Relaxed structures: amorphous Al oxynitride with 50% N

A learned potential made each cell by melting and quenching, and DFT then relaxed it at 0 K.

A cell of the glass, with its volume free (Al45N27O27), relaxed in r2SCAN+rVV10:
99
Lattice="10.3101 0 0 0 10.3101 0 0 0 10.3101" pbc="T T T"
Al 3.013 4.44 0.062
N 1.186 4.232 0.168
Al 5.601 1.514 0.334
Al 2.932 1.618 0.252
N 4.323 3.064 0.469
O 9.433 8.659 0.555
Al 7.803 4.319 0.835
N 4.152 0.354 0.853
Al 5.389 9.096 0.857
Al 8.047 9.72 0.866
O 6.91 2.574 1.022
O 9.088 5.88 1.005
Al 3.47 7.215 0.986
Al 0.604 5.744 1.078
N 1.565 7.446 1.153
N 3.604 5.476 1.472
O 7.108 8.285 1.645
O 1.945 1.805 1.734
Al 0.813 3.195 1.717
Al 8.725 7.479 1.774
Al 4.853 4.148 2.033
O 9.249 3.351 2.134
O 4.242 8.395 2.145
N 8.666 0.463 2.164
O 6.573 4.822 2.197
Al 8.023 2.067 2.299
Al 3.254 0.441 2.517
N 0.949 4.747 2.771
Al 1.249 8.111 2.914
Al 2.662 5.24 3.107
N 9.699 8.208 3.311
O 1.888 9.776 3.274
Al 9.662 4.417 3.582
O 8.596 5.839 3.626
N 3.882 3.847 3.67
Al 4.137 7.69 3.734
Al 8.776 9.863 3.684
O 7.222 2.428 3.803
Al 6.827 5.734 3.766
O 5.146 6.297 3.846
N 4.292 1.001 3.876
N 2.442 7.001 3.89
Al 6.034 1.189 4.305
O 7.102 10.061 4.483
O 1.57 1.997 4.749
Al 9.17 7.191 4.747
Al 1.354 0.201 4.83
Al 3.391 2.321 4.775
Al 4.714 4.875 4.946
O 9.823 0.186 5.018
O 4.649 8.598 5.096
N 9.395 3.653 5.22
N 6.507 4.779 5.356
N 7.468 7.526 5.374
Al 7.463 3.21 5.516
O 0.304 6.361 5.561
Al 2.12 6.54 5.641
Al 6.318 8.928 5.607
O 6.167 1.939 5.9
Al 0.419 2.637 5.98
N 3.296 5.137 6.055
N 2.083 9.909 6.379
Al 9.97 4.977 6.488
Al 7.017 6.168 6.498
Al 3.724 9.06 6.559
Al 9.458 0.014 6.782
N 3.468 2.162 6.762
O 9.845 8.643 7.015
N 2.786 7.513 7.124
O 0.19 1.374 7.235
Al 5.101 1.408 7.161
N 5.392 9.824 7.206
O 7.786 3.211 7.301
Al 2.814 3.797 7.296
N 0.932 3.922 7.307
N 8.637 5.798 7.422
Al 3.878 6.128 7.54
O 5.595 6.492 7.552
Al 1.324 8.515 7.685
O 8.055 0.41 7.809
Al 1.859 0.782 7.867
Al 9.084 7.444 8.177
Al 8.105 4.475 8.516
Al 6.756 9.574 8.499
Al 7.838 2.003 8.577
N 3.726 4.709 8.703
O 5.881 2.163 8.751
N 7.492 7.972 8.807
O 0.401 7.286 8.884
Al 0.486 3.286 9.046
O 1.956 2.105 9.149
N 1.56 9.723 9.085
Al 5.267 3.847 9.304
Al 6.22 6.781 9.26
N 8.965 3.189 9.567
N 6.705 4.977 9.656
O 4.842 7.629 10.134
Al 0.743 8.526 10.167
N 6.6 10.29 10.209

A cell of the glass, with its volume free (Al45N27O27), relaxed in r2SCAN+rVV10:
99
Lattice="10.3194 0 0 0 10.3194 0 0 0 10.3194" pbc="T T T"
O 5.763 4.474 0.099
Al 0.748 8.519 0.215
O 7.462 8.927 0.225
Al 7.373 3.516 0.321
Al 4.278 3.527 0.381
Al 1.441 5.394 0.513
Al 5.662 8.98 0.599
N 5.397 7.2 0.785
O 1.462 7.058 0.946
O 9.155 3.563 1.001
O 8.407 6.128 0.982
Al 8.688 9.946 1.02
O 6.513 2.563 1.564
N 10.226 9.246 1.721
Al 1.506 0.021 1.788
O 1.14 4.483 2.026
O 5.505 10.177 2.003
O 4.091 3.551 2.154
O 8.298 0.735 2.286
N 2.744 9.146 2.297
Al 5.001 6.666 2.45
Al 9.832 3.946 2.606
Al 7.964 6.243 2.641
Al 2.067 7.513 2.589
Al 6.654 1.056 2.829
N 1.109 1.457 2.808
Al 5.791 3.662 2.822
Al 2.714 4.412 2.902
N 3.259 6.133 3.023
O 8.006 8.006 3.005
N 6.346 5.409 3.125
Al 4.196 9.584 3.222
Al 9.711 1.118 3.352
Al 9.67 8.593 3.371
O 9.243 5.354 3.623
O 9.141 2.772 3.776
O 0.707 7.5 3.845
N 4.941 7.973 3.865
Al 2.213 1.737 4.242
N 6.242 2.502 4.159
Al 6.689 8.424 4.292
O 2.458 3.523 4.381
N 6.677 10.263 4.548
N 3.721 0.604 4.555
N 9.507 9.994 4.602
Al 3.833 6.68 4.759
Al 7.838 2.924 5.044
Al 6.569 5.612 5.022
Al 5.411 1.186 5.158
N 7.386 7.162 5.389
Al 9.304 5.399 5.529
O 4.931 5.562 5.593
Al 1.135 7.372 5.62
O 1.116 1.606 5.69
Al 8.047 0.071 5.783
Al 0.492 10.271 5.8
Al 1.973 4.349 5.9
N 2.463 6.141 5.926
N 7.738 4.501 5.961
N 1.787 9.032 6.03
O 0.201 4.088 6.103
O 8.612 1.781 6.204
Al 3.417 9.978 6.168
N 9.9 6.839 6.644
Al 10.252 2.406 6.842
O 4.503 8.695 6.871
N 5.305 1.122 6.963
Al 4.149 5.197 7.137
Al 7.911 7.468 7.054
N 3.059 3.675 7.224
N 7.557 9.357 7.356
N 10.303 0.113 7.626
O 5.529 4.115 7.726
Al 5.743 9.827 7.713
O 2.816 0.266 7.777
Al 4.611 2.587 7.758
Al 7.242 4.578 7.787
Al 1.502 9.413 7.864
Al 0.318 6.802 8.336
Al 3.842 8.02 8.432
O 4.34 6.353 8.497
N 7.25 6.439 8.555
O 1.969 7.84 8.603
Al 8.895 9.647 8.555
N 0.601 2.702 8.705
Al 2.354 3.274 8.851
N 8.048 3.515 8.96
Al 0.36 1.005 9.277
N 9.699 8.079 9.31
O 0.351 5.352 9.414
N 4.756 9.446 9.357
Al 3.405 0.427 9.465
N 3.841 2.213 9.495
Al 9.683 3.81 9.561
Al 5.688 6.116 9.68
O 9.08 0.544 9.884
Al 8.149 7.257 10.029
N 1.645 10.264 10.134
O 2.781 4.467 10.186

A cell of the glass, with its volume free (Al45N27O27), relaxed in r2SCAN+rVV10:
99
Lattice="10.2832 0 0 0 10.2832 0 0 0 10.2832" pbc="T T T"
N 1.25 4.257 0.302
Al 0.788 2.507 0.369
O 8.668 5.704 0.525
N 2.454 1.697 0.712
Al 4.066 2.748 0.845
N 3.263 7.485 0.752
Al 6.242 0.338 0.929
O 9.221 2.422 0.855
N 4.86 4.541 1.098
O 0.569 6.983 1.136
Al 4.271 8.97 1.164
Al 1.66 8.451 1.331
O 5.327 1.673 1.569
O 5.98 8.972 1.645
Al 1.12 5.387 1.671
Al 3.987 6.113 1.69
Al 9.068 9.153 1.75
O 7.92 0.254 2.037
Al 8.434 1.885 2.327
Al 8.737 6.045 2.282
N 0.507 9.43 2.293
Al 2.593 1.08 2.418
Al 5.952 4.788 2.644
N 3.342 9.695 2.567
O 2.618 5.446 2.662
O 3.49 2.634 2.795
N 5.308 6.577 2.928
N 8.335 7.762 2.918
O 6.978 2.724 3.035
O 10.199 5.277 2.987
Al 6.458 7.999 3.036
O 7.621 5.04 3.22
Al 5.252 2.186 3.327
O 9.375 2.525 3.683
Al 3.114 4.081 3.711
O 1.522 1.212 3.85
Al 1.11 9.772 3.95
N 4.958 4.224 4.186
Al 8.007 3.6 4.288
Al 4.134 9.722 4.265
N 5.031 0.976 4.616
Al 9.225 7.917 4.602
Al 0.546 2.367 4.716
Al 0.277 5.142 4.728
Al 4.912 6.179 4.699
O 5.607 8.533 4.666
O 9.864 9.559 4.839
N 1.667 3.882 4.87
N 2.508 9.14 5.145
Al 2.087 7.388 5.311
N 0.353 6.856 5.392
O 9.181 4.371 5.511
N 3.249 6.075 5.684
O 7.62 0.068 5.775
O 8.009 7.603 5.843
Al 6.302 1.244 5.867
N 7.094 2.949 5.902
Al 5.653 4.094 5.962
Al 6.791 8.838 6.023
Al 9.444 0.061 6.419
N 10.145 1.85 6.359
Al 2.675 4.345 6.386
N 5.802 5.954 6.36
O 4.178 3.384 6.704
Al 8.763 3.117 6.753
Al 2.286 9.535 7.003
Al 4.219 6.603 7.241
Al 0.014 7.225 7.32
O 5.428 0.776 7.404
Al 7.182 6.685 7.431
N 0.457 9.121 7.36
O 1.621 3.767 7.718
N 3.589 8.336 7.745
N 2.666 0.942 7.847
Al 1.103 1.999 7.753
Al 4.2 1.993 7.834
N 6.545 8.488 7.891
O 8.72 0.282 8.061
N 8.839 6.371 8.185
Al 4.998 9.466 8.306
O 8.54 3.318 8.54
N 3.589 5.655 8.701
N 1.085 6.69 8.76
O 6.497 5.257 8.892
Al 1.814 5 9.039
Al 7.757 9.426 8.992
Al 0.13 9.784 9.095
Al 8.189 4.974 9.227
Al 2.735 7.459 9.222
N 0.301 1.389 9.275
O 4.503 2.915 9.331
Al 8.742 1.71 9.437
Al 4.952 4.684 9.501
Al 2.808 0.433 9.722
O 7.269 0.695 9.851
Al 9.787 6.967 9.884
O 1.735 9.257 9.916
N 4.565 10.063 9.988
N 9.113 8.758 10.115

A cell of the glass, with its volume free (Al45N27O27), relaxed in r2SCAN+rVV10:
99
Lattice="10.2301 0 0 0 10.2301 0 0 0 10.2301" pbc="T T T"
N 8.303 0.144 0.055
N 0.972 9.081 0.118
Al 6.708 9.508 0.295
Al 0.798 3.284 0.831
N 9.924 4.758 0.854
Al 7.762 6.687 0.931
O 5.791 0.589 1.146
N 2.96 1.34 1.06
Al 3.627 3.153 1.146
N 0.317 1.552 1.217
N 3.842 8.594 1.267
Al 6.364 2.272 1.381
Al 1.381 5.672 1.447
N 6.735 8.123 1.422
N 6.885 5.107 1.622
Al 8.886 0.923 1.666
Al 1.869 8.468 1.659
Al 4.194 0.174 1.834
N 2.2 4.08 1.936
Al 8.518 4.238 1.938
O 8.026 2.467 1.988
Al 5.191 7.69 2.316
N 5.051 3.078 2.418
Al 1.641 1.272 2.456
O 8.764 6.986 2.457
N 1.346 6.957 2.764
Al 5.57 4.848 2.868
O 4.288 6.152 2.904
O 1.842 9.782 2.941
Al 7.809 8.375 3.148
O 8.282 10.213 3.093
O 9.044 4.48 3.582
N 4.487 0.365 3.787
Al 2.48 3.769 3.843
Al 9.864 6.698 3.823
Al 2.795 6.668 3.887
N 1.744 2.174 3.956
N 6.087 7.936 3.956
Al 5.071 2.174 4.071
Al 2.832 9.897 4.446
O 6.401 5.072 4.46
Al 7.78 3.881 4.582
O 8.992 8.093 4.608
Al 8.113 0.752 4.815
N 6.847 2.256 4.763
O 3.016 8.143 4.837
Al 5.617 9.456 4.823
O 4.056 3.494 4.853
O 2.293 5.269 4.909
Al 6.19 6.662 5.288
Al 1.014 1.71 5.477
O 10.043 5.958 5.485
N 9.617 1.064 5.741
N 7.162 9.751 5.818
O 2.182 0.34 5.941
O 4.587 6.402 6.106
Al 4.252 4.626 6.248
O 8.133 3.979 6.331
Al 8.463 8.485 6.285
O 4.701 9.288 6.371
Al 1.247 5.566 6.525
Al 6.824 2.734 6.586
O 1.175 3.023 6.744
Al 8.741 5.611 6.721
N 7.382 6.898 6.733
Al 3.478 7.896 6.651
O 1.906 7.086 7.147
O 5.538 3.845 7.196
Al 6.111 9.967 7.358
Al 9.896 0.513 7.452
O 2.911 4.703 7.513
Al 2.841 0.319 7.607
N 6.532 1.431 7.804
N 9.513 8.983 7.789
N 10.053 5.191 7.92
Al 2.478 2.994 8.031
Al 10.202 3.393 8.041
N 3.74 1.78 8.074
Al 6.36 7.075 8.346
N 3.104 8.909 8.329
O 1.235 0.781 8.384
O 9.215 2.025 8.372
Al 5.218 2.64 8.63
Al 1.602 7.981 8.802
O 4.573 6.723 8.886
N 6.049 8.875 8.899
Al 7.731 1.602 9.174
Al 3.309 5.495 9.176
O 1.306 3.277 9.341
O 7.034 5.935 9.468
Al 10.131 5.86 9.6
Al 4.317 8.4 9.574
Al 9.435 8.965 9.64
N 6.65 2.885 9.921
N 4.299 4.122 9.92
N 1.769 6.347 9.907
O 9.103 7.255 10.036
Al 1.463 0.656 10.172
Al 6.13 4.614 10.201

A cell of the glass, with its volume free (Al45N27O27), relaxed in r2SCAN+rVV10:
99
Lattice="10.2631 0 0 0 10.2631 0 0 0 10.2631" pbc="T T T"
O 2.784 5.87 0.139
N 5.69 1.888 0.408
N 9.189 8.093 0.444
Al 3.229 7.643 0.587
O 3.459 9.689 0.812
Al 7.583 2.088 0.933
O 7.684 3.961 0.916
Al 6.228 5.106 1.04
O 1.584 8.036 1.13
Al 9.614 4.303 1.243
Al 9.24 9.796 1.311
Al 4.792 0.397 1.366
N 0.648 0.494 1.363
Al 3.011 4.579 1.36
N 1.291 3.742 1.494
O 4.462 7.083 1.609
Al 5.933 7.899 1.678
Al 2.006 9.634 1.837
Al 8.727 7.276 2.014
N 4.872 4.317 2.126
Al 0.83 2.153 2.249
Al 5.464 2.608 2.197
O 9.375 2.754 2.21
O 9.823 5.862 2.157
N 7.055 6.49 2.158
O 4.058 1.589 2.511
N 5.577 9.437 2.64
N 7.025 1.693 2.793
N 8.64 9.028 2.855
O 2.643 5.564 2.963
Al 0.958 5.929 3.273
Al 7.119 10.103 3.427
O 2.527 9.436 3.499
Al 8.302 2.754 3.638
Al 4.167 5.008 3.687
N 1.639 1.884 3.861
Al 7.048 5.921 3.981
O 0.687 7.446 4.13
Al 4.278 9.409 4.083
Al 3.511 1.788 4.186
N 7.772 4.307 4.495
O 0.506 4.651 4.465
O 5.324 6.029 4.607
Al 9.203 8.506 4.58
O 8.434 6.797 4.846
Al 1.701 3.438 4.865
N 3.569 3.645 4.88
Al 0.465 1.059 4.977
N 9.146 1.886 4.976
Al 1.835 8.529 4.99
O 3.715 8.029 5.1
N 4.431 0.602 5.156
N 7.522 9.529 5.217
Al 9.301 5.147 5.445
N 0.262 9.596 5.553
Al 7.966 0.912 5.888
Al 4.547 6.828 6.082
Al 7.307 3.575 6.164
O 6.628 1.962 6.339
O 1.265 2.384 6.351
Al 4.231 4.028 6.595
O 0.112 5.875 6.679
O 5.976 4.561 6.786
O 1.887 8.071 6.785
Al 6.961 8.736 6.761
Al 4.981 1.016 6.865
N 8.856 3.984 7.107
N 3.355 5.632 7.157
Al 9.94 2.523 7.347
Al 1.631 6.434 7.29
N 5.869 7.319 7.304
Al 10.008 9.425 7.357
O 8.984 0.938 7.474
O 3.162 0.256 7.607
N 4.173 2.59 7.717
Al 2.46 1.843 7.753
N 6.045 10.084 7.914
N 8.399 8.769 7.952
Al 6.447 5.666 8.096
Al 2.482 9.051 8.163
Al 9.57 5.336 8.293
Al 7.735 0.186 8.682
Al 5.305 8.553 8.705
N 0.938 2.164 8.802
O 8.024 6.1 8.788
O 0.722 6.588 8.84
N 0.815 9.47 8.887
Al 3.846 5.951 8.999
N 3.64 7.891 9.037
Al 8.016 7.755 9.405
Al 4.776 3.081 9.46
N 5.435 5.006 9.507
O 10.051 4.396 9.746
Al 0.294 0.762 9.796
Al 1.375 3.524 9.956
Al 0.545 7.922 9.95
O 3.163 3.431 10.082
O 6.405 8.217 10.126
N 8.578 0.773 10.248

A cell of the glass, with its volume free (Al45N27O27), relaxed in r2SCAN+rVV10:
99
Lattice="10.2177 0 0 0 10.2177 0 0 0 10.2177" pbc="T T T"
O 0.719 9.659 0.233
O 6.603 2.483 0.432
N 0.543 6.646 0.414
Al 7.193 0.664 0.568
Al 0.639 1.2 0.581
Al 8.251 3.189 0.631
Al 1.724 5.188 0.604
Al 6.274 6.674 0.599
O 5.312 0.511 0.804
O 7.877 9.197 0.755
Al 1.527 8.214 0.917
N 9.053 1.599 0.961
Al 4.532 9.184 1.023
N 3.784 3.084 1.122
Al 9.138 6.241 1.217
O 0.954 3.887 1.635
Al 4.586 4.796 1.577
Al 5.302 2.134 1.719
N 8.544 4.574 1.807
O 2.937 5.655 1.909
O 1.498 1.278 2.134
Al 2.313 2.811 2.179
N 5.986 6.305 2.313
Al 8.392 8.788 2.415
O 7.003 1.016 2.592
N 5.725 3.718 2.689
O 8.999 7.159 2.738
N 1.632 8.087 2.739
Al 8.814 1.262 2.753
Al 9.943 4.07 2.95
Al 7.052 4.93 2.941
N 4.663 8.957 2.869
Al 1.951 6.311 3.318
Al 5.725 7.575 3.545
O 7.052 8.759 3.53
N 9.333 9.912 3.541
O 4.59 1.472 3.647
Al 5.826 0.094 3.745
Al 3.148 8.547 3.715
O 9.317 2.59 3.83
N 2.663 3.184 3.957
Al 4.612 3.309 4.035
Al 0.766 9.208 3.985
N 0.518 5.314 4.107
Al 2.93 1.423 4.526
O 7.861 5.223 4.545
O 3.219 6.858 4.456
Al 9.324 6.622 4.551
N 2.415 9.875 4.739
Al 8.053 9.463 5.052
O 5.556 7.023 5.241
Al 1.535 4.06 5.253
O 0.336 7.989 5.252
N 6.394 0.006 5.505
N 5.178 4.14 5.537
Al 9.275 2.121 5.566
O 8.184 7.674 5.581
Al 4.131 5.957 5.783
Al 6.957 4.4 5.911
O 9.048 0.41 6.146
N 3.113 1.715 6.392
N 0.5 2.949 6.358
N 2.759 4.771 6.364
O 8.071 3.123 6.476
Al 6.767 7.171 6.512
Al 3.01 10.114 6.534
Al 3.958 3.298 6.706
Al 0.478 8.492 6.976
Al 6.053 10.006 7.257
N 6.754 5.534 7.394
N 1.484 9.927 7.5
Al 1.383 1.684 7.55
O 4.329 9.539 7.608
Al 9.477 3.449 7.722
N 4.129 6.554 7.731
O 1.248 7.083 7.785
O 6.561 8.338 7.814
Al 2.421 5.735 7.869
Al 8.918 0.289 7.97
O 9.596 5.265 8.16
N 9.276 8.603 8.283
O 9.815 1.762 8.373
N 4.852 3.251 8.367
Al 5.124 5.144 8.418
N 7.122 0.651 8.637
Al 7.929 5.355 8.708
Al 4.337 8.088 8.724
Al 6.458 2.429 8.836
Al 10.097 6.921 8.9
O 8 3.598 9.077
N 2.373 4.616 9.28
Al 7.683 8.423 9.279
Al 2.075 9.977 9.262
N 2.037 1.615 9.398
Al 3.252 3.018 9.579
N 7.96 6.65 10.007
O 5.61 8.151 10.117
N 3.108 8.664 10.109
O 5.365 5.323 10.173
